Relaxed surfaces of CsHgGaTe3 (C2/c)

Miller indices refer to the conventional cell with roughly a = 12.4 Å, b = 12.4 Å, c = 24.4 Å, beta = 97.3°. A slab's termination, or an adsorbate's site, needn't be the most stable one. Unless it was free, the lattice is the bulk crystal's, which may come from another functional.

A (001) slab (8 Cs, 8 Ga, 8 Hg and 24 Te atoms), relaxed in r2SCAN:
48
Lattice="8.7637 0 0 0.0002 8.7637 0 0 0 37.8468" pbc="T T F"
Te 8.759 1.08 8.145
Te 8.759 5.496 8.147
Cs 4.388 1.06 8.784
Cs 4.387 5.515 8.786
Ga 8.761 3.287 9.658
Ga 8.762 7.67 9.725
Te 2.244 3.287 11.026
Te 6.52 3.287 11.035
Te 2.23 7.67 11.117
Te 6.534 7.67 11.125
Hg 2.128 1.16 12.854
Hg 6.637 1.16 12.862
Hg 2.129 5.415 12.852
Hg 6.637 5.415 12.861
Te 4.379 1.028 14.592
Te 4.38 5.548 14.591
Te 0.004 1.014 14.685
Te 0.005 5.563 14.683
Ga 4.379 3.289 15.897
Ga 0.004 3.289 15.964
Cs 2.221 7.669 17.148
Cs 6.544 7.669 17.13
Te 2.208 3.289 17.501
Te 6.556 3.289 17.49
Te 8.748 7.666 20.345
Te 4.399 7.666 20.357
Cs 4.412 3.287 20.717
Cs 8.734 3.287 20.699
Ga 2.188 7.667 21.883
Ga 6.577 7.667 21.949
Te 2.188 1.178 23.162
Te 2.187 5.393 23.164
Te 6.576 1.163 23.255
Te 6.576 5.407 23.256
Hg 0.064 1.031 24.993
Hg 4.319 1.031 24.984
Hg 0.063 5.54 24.995
Hg 4.319 5.54 24.986
Te 4.421 3.285 26.722
Te 8.725 3.285 26.73
Te 4.436 7.668 26.812
Te 8.711 7.668 26.821
Ga 2.194 3.285 28.122
Ga 2.194 7.668 28.189
Cs 6.568 1.131 29.063
Cs 6.569 5.44 29.061
Te 2.197 1.112 29.702
Te 2.197 5.46 29.7

A (11-1) slab (16 Cs, 16 Ga, 16 Hg and 48 Te atoms), relaxed in r2SCAN:
96
Lattice="8.7637 0 0 -2.1915 25.2117 0 0 0 33.8367" pbc="T T F"
Te 3.312 5.672 8.293
Te 7.64 5.681 8.293
Ga 1.096 6.733 8.863
Te 5.479 19.09 9.445
Te 1.094 19.01 9.516
Cs 5.471 8.674 9.703
Te 1.098 9.096 9.998
Cs 3.293 0.179 10.556
Cs 7.662 0.162 10.579
Hg -1.16 17.71 10.566
Hg 3.35 17.716 10.567
Hg 3.265 4.923 10.989
Hg 7.687 4.933 10.989
Cs 1.147 12.718 10.96
Te -1.083 22.34 11.224
Te 3.275 22.336 11.226
Te 5.458 12.437 11.259
Ga 5.479 20.821 11.444
Te 1.091 3.106 11.496
Te 5.48 3.151 11.477
Ga 1.095 20.772 11.473
Ga 1.098 8.313 12.535
Te -1.025 15.781 12.477
Te 3.215 15.798 12.489
Te 3.384 7.072 12.798
Te 7.572 7.079 12.8
Ga 5.472 14.409 12.84
Te 1.092 19.871 13.92
Te 5.485 19.909 13.891
Ga 1.094 2.359 13.994
Ga 5.479 2.404 13.993
Cs 5.475 10.082 14.209
Te 1.099 10.379 14.212
Hg -1.131 18.076 14.173
Hg 3.327 18.095 14.182
Te 3.3 0.854 14.423
Te 7.655 0.85 14.433
Hg 3.232 5.839 15.293
Hg 7.722 5.842 15.293
Cs -1.076 22.933 15.309
Cs 3.267 22.918 15.309
Cs 1.091 14.067 15.408
Te 5.473 13.757 15.457
Te 1.094 4.127 15.915
Te 5.478 4.19 15.889
Ga 1.097 9.391 16.705
Te -1.022 17.093 16.813
Te 3.21 17.097 16.815
Te 3.362 8.115 17.022
Te 7.595 8.118 17.024
Ga 5.475 15.821 17.131
Te 1.094 21.022 17.948
Te 5.478 21.084 17.922
Cs 5.481 11.144 18.429
Te 1.099 11.455 18.379
Cs 3.305 2.294 18.528
Cs 7.648 2.279 18.527
Hg -1.15 19.37 18.543
Hg 3.341 19.373 18.544
Te -1.083 24.362 19.403
Te 3.273 24.358 19.414
Te 5.473 14.833 19.625
Cs 1.098 15.13 19.628
Hg 3.245 7.117 19.655
Hg 7.703 7.136 19.664
Ga 1.093 22.807 19.843
Ga 5.478 22.852 19.842
Te 1.088 5.303 19.946
Te 5.48 5.341 19.916
Ga 1.1 10.803 20.997
Te -1 18.132 21.037
Te 3.188 18.139 21.039
Te 3.357 9.414 21.348
Ga 5.474 16.899 21.302
Te 7.597 9.431 21.36
Te 5.481 22.106 22.341
Ga 1.093 4.391 22.393
Ga 5.478 4.44 22.364
Te 1.092 22.061 22.36
Te 3.297 2.876 22.61
Te 7.655 2.872 22.612
Te 1.114 12.775 22.578
Hg -1.115 20.279 22.848
Hg 3.308 20.289 22.848
Cs 5.425 12.494 22.877
Hg 3.223 7.496 23.27
Hg 7.732 7.502 23.271
Cs 3.279 25.033 23.281
Cs -1.089 25.05 23.257
Te 5.474 16.116 23.839
Cs 1.101 16.537 24.134
Te 5.478 6.202 24.321
Te 1.094 6.122 24.392
Ga 5.476 18.479 24.974
Te -1.068 19.531 25.544
Te 3.261 19.54 25.544

A (110) slab (16 Cs, 16 Ga, 16 Hg and 48 Te atoms), relaxed in r2SCAN:
96
Lattice="8.7637 0 0 -2.1917 24.4385 0 0 0 33.2511" pbc="T T F"
Te 1.092 4.351 8.221
Te 5.483 4.427 8.27
Cs 5.185 10.997 8.6
Te 1.174 11.15 8.824
Hg 3.229 5.889 9.083
Hg 7.726 5.91 9.075
Te -1.096 16.983 9.088
Te 3.265 16.952 9.091
Ga 5.473 16.006 9.852
Cs -1.087 22.805 10.412
Cs 3.276 22.791 10.4
Te 3.294 1.471 10.547
Te 7.659 1.46 10.545
Ga 1.091 3.004 10.496
Ga 5.481 3.046 10.512
Te 7.592 8.15 10.608
Te 3.379 8.085 10.674
Ga 1.126 9.524 10.735
Cs 1.063 14.282 10.932
Te 5.494 13.857 11.382
Hg -1.119 18.168 11.619
Hg 3.316 18.181 11.603
Te 1.093 19.998 11.793
Te 5.481 20.058 11.807
Te 1.067 4.328 12.747
Hg 3.253 6.123 12.735
Hg 7.686 6.203 12.674
Te 5.495 4.349 12.772
Cs 5.497 10.361 13.194
Te 1.11 10.661 13.182
Ga 5.473 15.099 13.75
Te -1.008 16.366 13.775
Te 3.19 16.364 13.753
Ga 5.474 21.206 14.149
Ga 1.092 21.155 14.152
Te -1.083 22.766 14.319
Te 3.267 22.763 14.314
Cs 3.304 1.604 14.641
Cs 7.648 1.577 14.664
Te 3.366 7.605 15.135
Te 7.598 7.61 15.124
Ga 1.102 8.924 15.185
Cs 1.1 13.68 15.636
Te 5.47 13.351 15.749
Hg -1.158 17.993 16.04
Hg 3.343 17.984 16.019
Te 1.095 19.716 16.323
Te 5.47 19.791 16.344
Te 1.102 3.861 16.907
Te 5.477 3.937 16.928
Hg 3.229 5.669 17.232
Hg 7.73 5.659 17.211
Te 1.102 10.301 17.502
Cs 5.473 9.972 17.615
Ga 5.471 14.729 18.066
Te -1.026 16.043 18.127
Te 3.206 16.048 18.116
Cs 3.268 22.049 18.61
Cs -1.076 22.076 18.587
Te 3.305 0.89 18.937
Te 7.655 0.887 18.932
Ga 1.098 2.447 19.102
Ga 5.48 2.497 19.099
Te 3.382 7.289 19.498
Te 7.58 7.287 19.476
Ga 1.099 8.554 19.501
Te 5.462 12.992 20.069
Cs 1.075 13.292 20.057
Hg 3.319 17.53 20.516
Te 1.078 19.304 20.479
Te 5.505 19.325 20.504
Hg -1.113 17.45 20.577
Te 1.092 3.594 21.444
Te 5.48 3.655 21.458
Hg 3.257 5.472 21.648
Hg 7.692 5.485 21.632
Te 1.078 9.795 21.869
Cs 5.51 9.37 22.319
Ga 5.446 14.129 22.516
Te -1.02 15.503 22.643
Te 3.193 15.568 22.578
Ga 1.091 20.606 22.739
Te -1.087 22.193 22.706
Te 3.278 22.181 22.704
Cs 7.659 0.847 22.84
Ga 5.481 20.649 22.756
Cs 3.296 0.861 22.851
Ga 1.099 7.647 23.4
Te 3.307 6.701 24.16
Te 7.668 6.67 24.163
Hg -1.154 17.743 24.176
Hg 3.343 17.764 24.168
Te 5.399 12.502 24.427
Cs 1.387 12.656 24.651
Te 1.09 19.225 24.981
Te 5.48 19.302 25.03

A (10-1) slab (16 Cs, 16 Ga, 16 Hg and 48 Te atoms), relaxed in r2SCAN with the first 36 atoms held:
96
Lattice="12.3936 0 0 0 26.0542 0 0 0 29.7124" pbc="T T F"
Te 10.019 11.992 12.735
Te 8.572 25.02 12.735
Te 3.934 12.104 12.822
Te 2.262 25.131 12.822
Ga 2.324 6.927 13.065
Ga 3.873 19.954 13.065
Ga 6.967 0.751 13.771
Ga 11.624 13.778 13.771
Te 7.028 8.74 13.979
Te 11.562 21.767 13.979
Te 0.711 8.699 14.115
Te 5.486 21.726 14.115
Te 8.506 2.791 14.643
Te 10.084 15.819 14.643
Cs 2.345 2.493 14.782
Hg 2.324 10.898 14.78
Cs 3.852 15.52 14.782
Hg 3.873 23.925 14.78
Cs 10.049 6.35 14.93
Hg 8.521 10.972 14.932
Cs 8.542 19.377 14.93
Hg 10.07 23.999 14.932
Te 3.888 6.051 15.069
Te 2.309 19.078 15.069
Te 11.683 0.144 15.597
Te 6.908 13.171 15.597
Te 5.365 0.103 15.733
Te 0.832 13.13 15.733
Ga 5.427 8.092 15.942
Ga 0.77 21.119 15.942
Ga 10.07 1.915 16.647
Ga 8.521 14.943 16.647
Te 10.131 9.766 16.89
Te 8.459 22.793 16.89
Te 3.822 9.877 16.978
Te 2.375 22.904 16.978
Te 0.453 6.522 8.151
Te 5.744 19.549 8.151
Te 2.133 0.602 9.062
Te 4.064 13.629 9.062
Cs 3.269 4.05 9.171
Cs 2.928 17.077 9.171
Hg 1.645 8.692 9.43
Hg 4.552 21.719 9.43
Te 0.598 11.147 9.771
Te 5.599 24.175 9.771
Ga 11.865 6.384 10.485
Ga 6.725 19.411 10.485
Ga 2.394 12.864 10.767
Ga 3.803 25.891 10.767
Te 3.811 7.572 10.953
Te 2.386 20.599 10.953
Te 9.826 7.647 11.205
Te 8.765 20.674 11.205
Cs 11.55 1.12 11.468
Cs 7.04 14.147 11.468
Te 5.346 1.754 11.918
Hg 11.67 9.826 11.919
Te 0.851 14.781 11.918
Hg 6.92 22.853 11.919
Te 0.736 4.935 12.273
Cs 6.731 5.32 12.252
Te 5.461 17.962 12.273
Cs 11.859 18.347 12.252
Hg 4.94 9.638 12.385
Hg 1.257 22.665 12.385
Hg 11.137 12.231 17.327
Hg 7.454 25.259 17.327
Te 11.658 3.907 17.439
Te 6.933 16.935 17.439
Cs 5.662 3.522 17.46
Cs 0.534 16.549 17.46
Te 7.048 7.088 17.794
Hg 5.473 12.043 17.793
Te 11.542 20.115 17.794
Hg 0.723 25.07 17.793
Cs 0.843 7.722 18.245
Cs 5.353 20.749 18.245
Te 2.568 1.195 18.507
Te 3.629 14.222 18.507
Te 8.583 1.271 18.76
Te 10.008 14.298 18.76
Ga 8.591 9.006 18.946
Ga 10 22.033 18.946
Ga 0.528 2.458 19.228
Ga 5.669 15.485 19.228
Te 6.795 10.722 19.942
Te 11.796 23.749 19.942
Hg 10.748 0.15 20.283
Hg 7.842 13.178 20.283
Cs 9.125 4.793 20.541
Cs 9.466 17.82 20.541
Te 10.261 8.241 20.651
Te 8.33 21.268 20.651
Te 11.94 2.321 21.561
Te 6.65 15.348 21.561
